Relaxed crystal structures

NH4BeF3 (P21/c), relaxed in r2SCAN+D3:
{"group": "P2_1/c", "cell": {"a": 5.911, "b": 4.245, "c": 12.518, "beta": 111.57}, "sites": [["N", "4e", 0.1959, 0.1584, 0.4178], ["H", "4e", 0.091, 0.1413, 0.9039], ["H", "4e", 0.1082, 0.5041, 0.8563], ["H", "4e", 0.2243, 0.0577, 0.4959], ["H", "4e", 0.3625, 0.2167, 0.4143], ["Be", "4e", 0.3593, 0.5026, 0.6841], ["F", "4e", 0.1188, 0.1492, 0.1724], ["F", "4e", 0.3471, 0.6772, 0.576], ["F", "4e", 0.4349, 0.744, 0.7879]]}

Be(OH)2 (P212121), relaxed in r2SCAN+D3:
{"group": "P2_12_12_1", "cell": {"a": 4.447, "b": 4.579, "c": 7.126}, "sites": [["Be", "4a", 0.0594, 0.6703, 0.6261], ["O", "4a", 0.134, 0.1567, 0.0689], ["O", "4a", 0.1234, 0.3451, 0.7098], ["H", "4a", 0.5187, 0.8508, 0.6674], ["H", "4a", 0.205, 0.201, 0.6225]]}

Li2BeH4 (Fd-3m), relaxed in r2SCAN+D3:
{"group": "Fd-3m", "origin": 2, "cell": {"a": 7.355}, "sites": [["Be", "8a", 0.125, 0.125, 0.125], ["Li", "16d", 0.5, 0.5, 0.5], ["H", "32e", 0.2411, 0.2411, 0.2411]]}

Na2BeH4 (Fddd), relaxed in r2SCAN+D3:
{"group": "Fddd", "origin": 2, "cell": {"a": 5.602, "b": 11.715, "c": 9.162}, "sites": [["Be", "8a", 0.125, 0.125, 0.125], ["Na", "16g", 0.125, 0.125, 0.4404], ["H", "32h", -0.025, 0.057, 0.2191]]}

BeC2H6 (Ibam), relaxed in r2SCAN+D3:
{"group": "Ibam", "cell": {"a": 5.688, "b": 11.127, "c": 4.109}, "sites": [["Be", "4a", 0, 0, 0.25], ["C", "8j", 0.1813, 0.1076, 0], ["H", "8j", 0.1008, 0.1964, 0], ["H", "16k", 0.3014, 0.1056, 0.208]]}

Be6CH4Cl12 (I-43m), relaxed in r2SCAN+D3:
{"group": "I-43m", "cell": {"a": 9.679}, "sites": [["Be", "12d", 0.25, 0.5, 0], ["Cl", "24g", 0.1331, 0.1331, 0.3879], ["C", "2a", 0, 0, 0], ["H", "8c", 0.0649, 0.0649, 0.0649]]}

BeCH4Br2 (Ama2), relaxed in r2SCAN+D3:
{"group": "Ama2", "cell": {"a": 5.528, "b": 5.491, "c": 16.688}, "sites": [["Be", "4a", 0, 0, 0], ["Br", "4b", 0.25, 0.2182, 0.0721], ["Br", "4b", 0.25, 0.7825, 0.9279], ["C", "4b", 0.25, 0.7387, 0.2521], ["H", "4b", 0.25, 0.825, 0.3108], ["H", "4b", 0.25, 0.5421, 0.2594], ["H", "8c", 0.0893, 0.7944, 0.2193]]}

BeCH4I2 (Ama2), relaxed in r2SCAN+D3:
{"group": "Ama2", "cell": {"a": 6.016, "b": 5.963, "c": 17.032}, "sites": [["Be", "4a", 0, 0, 0], ["I", "4b", 0.25, 0.2239, 0.0791], ["I", "4b", 0.25, 0.7761, 0.9211], ["C", "4b", 0.25, 0.7453, 0.2553], ["H", "4b", 0.25, 0.7818, 0.3179], ["H", "4b", 0.25, 0.5645, 0.2469], ["H", "8c", 0.1024, 0.8174, 0.2285]]}

BeCH4Cl2 (Ama2), relaxed in r2SCAN+D3:
{"group": "Ama2", "cell": {"a": 5.219, "b": 5.247, "c": 16.4}, "sites": [["Be", "4a", 0, 0, 0], ["Cl", "4b", 0.25, 0.2095, 0.0668], ["Cl", "4b", 0.25, 0.79, 0.9334], ["C", "4b", 0.25, 0.7472, 0.2506], ["H", "4b", 0.25, 0.8923, 0.298], ["H", "4b", 0.25, 0.5592, 0.2783], ["H", "8c", 0.0797, 0.7692, 0.2132]]}

BeCH4Br2 (Pbcm), relaxed in r2SCAN+D3:
{"group": "Pbcm", "cell": {"a": 15.786, "b": 5.713, "c": 5.532}, "sites": [["Be", "4c", 0.1626, 0.25, 0], ["Br", "4d", 0.0871, 0.0383, 0.25], ["Br", "4d", 0.2387, 0.4585, 0.25], ["C", "4d", 0.4094, 0.9562, 0.25], ["H", "4d", 0.4513, -0.1949, 0.25], ["H", "4d", 0.3439, 0.8966, 0.25], ["H", "8e", 0.4208, 0.0608, 0.0891]]}

BeCH4Br2 (Aem2), relaxed in r2SCAN+D3:
{"group": "Aem2", "cell": {"a": 5.771, "b": 5.536, "c": 15.802}, "sites": [["Be", "4a", 0, 0, 0], ["Br", "4c", 0.2068, 0.25, 0.0758], ["Br", "4c", 0.7916, 0.25, 0.9243], ["C", "4c", 0.713, 0.25, 0.244], ["H", "4c", 0.5667, 0.25, 0.2874], ["H", "4c", 0.6491, 0.25, 0.1793], ["H", "8d", 0.8175, 0.0894, 0.2545]]}
